Relaxed surfaces of Zn5Ga16O2N18 (Cm)

Miller indices refer to the conventional cell with roughly a = 31.7 Å, b = 3.2 Å, c = 10.4 Å, beta = 99.5°. A slab's termination, or an adsorbate's site, needn't be the most stable one. Unless it was free, the lattice is the bulk crystal's, which may come from another functional.

A (100) slab (32 Ga, 36 N, 4 O and 10 Zn atoms), relaxed in r2SCAN with the first 48 atoms held:
82
Lattice="6.4386 0 0 0 10.451 0 0 0 29.5579" pbc="T T F"
N 1.61 4.335 11.535
N 4.829 4.335 11.535
Ga 1.61 2.363 11.6
Ga 4.829 2.363 11.6
Ga 1.61 7.592 11.596
Ga 4.829 7.592 11.596
N 1.61 9.554 11.591
N 4.829 9.554 11.591
N 0 1.721 12.512
N 3.219 1.721 12.512
Ga 0 4.976 12.46
Ga 3.219 4.976 12.46
N 0 6.939 12.493
N 3.219 6.939 12.493
Ga 0 10.204 12.492
Ga 3.219 10.204 12.492
Ga 0 2.367 14.345
Ga 3.219 2.367 14.345
N 0 4.331 14.305
N 3.219 4.331 14.305
Ga 0 7.591 14.328
Ga 3.219 7.591 14.328
N 0 9.556 14.329
N 3.219 9.556 14.329
Ga 1.61 4.978 15.212
Ga 4.829 4.978 15.212
N 1.61 6.942 15.226
N 4.829 6.942 15.226
Ga 1.61 10.205 15.228
Ga 4.829 10.205 15.228
N 1.61 1.72 15.254
N 4.829 1.72 15.254
N 1.61 4.327 17.049
N 4.829 4.327 17.049
Ga 1.61 2.364 17.097
Ga 4.829 2.364 17.097
Ga 1.61 7.591 17.064
Ga 4.829 7.591 17.064
N 1.61 9.558 17.059
N 4.829 9.558 17.059
N 0 1.722 18.023
N 3.219 1.722 18.023
Ga 0 4.979 17.95
Ga 3.219 4.979 17.95
N 0 6.941 17.965
N 3.219 6.941 17.965
Ga 0 10.201 17.966
Ga 3.219 10.201 17.966
Zn 1.609 4.361 7.537
N 0.083 4.426 8.701
N 3.136 4.426 8.701
O 3.221 9.658 8.96
O 6.436 9.657 8.961
Zn 3.223 2.506 9.112
Zn 6.435 2.506 9.112
Zn 3.233 7.737 9.116
Zn 6.424 7.735 9.117
Ga 4.829 5.037 9.53
N 4.828 6.931 9.746
N 1.61 1.698 9.776
N 4.829 1.71 9.774
Ga 1.61 5.115 9.819
N 1.61 6.994 9.762
Ga 1.609 10.275 9.768
Ga 4.829 10.284 9.765
Ga 3.219 2.502 19.737
N 0 4.318 19.8
N 3.219 4.381 19.783
Ga 0 7.671 19.793
Ga 3.219 7.662 19.789
N 0 9.548 19.793
N 3.219 9.536 19.791
Ga 0 2.425 20.025
Zn 1.595 5.124 20.431
Zn 4.843 5.122 20.43
Zn 1.605 10.345 20.453
Zn 4.833 10.345 20.453
O 1.607 7.043 20.595
O 4.831 7.042 20.595
N 1.692 1.816 20.857
N 4.746 1.816 20.857
Zn 3.219 1.753 22.021

A (100) slab (16 Ga, 18 N, 2 O and 5 Zn atoms), relaxed in r2SCAN with the first 16 atoms held:
41
Lattice="3.2193 0 0 0 10.451 0 0 0 27.749" pbc="T T F"
N 1.61 4.335 11.535
Ga 1.61 2.363 11.6
Ga 1.61 7.592 11.596
N 1.61 9.554 11.591
N 0 1.721 12.512
Ga 0 4.976 12.46
N 0 6.939 12.493
Ga 0 10.204 12.492
Ga 0 2.367 14.345
N 0 4.331 14.305
Ga 0 7.591 14.328
N 0 9.556 14.329
Ga 1.61 4.978 15.212
N 1.61 6.942 15.226
Ga 1.61 10.205 15.228
N 1.61 1.72 15.254
Zn 0 5.063 6.997
N 0 4.419 8.776
O 0 9.653 8.968
Zn 0 2.501 9.086
Zn 0 7.733 9.112
Ga 1.61 5.041 9.698
N 1.61 1.703 9.766
N 1.61 6.951 9.751
Ga 1.61 10.274 9.769
N 1.61 4.329 17.045
Ga 1.61 2.362 17.103
Ga 1.61 7.59 17.068
N 1.61 9.555 17.063
Ga 0 4.973 17.947
N 0 1.719 17.986
N 0 6.939 17.966
Ga 0 10.208 17.975
N 0 4.338 19.781
Ga 0 7.638 19.798
N 0 9.522 19.804
Ga 0 2.421 19.899
Zn 1.61 5.091 20.45
Zn 1.61 10.358 20.491
O 1.61 7.015 20.591
N 1.61 1.771 20.662
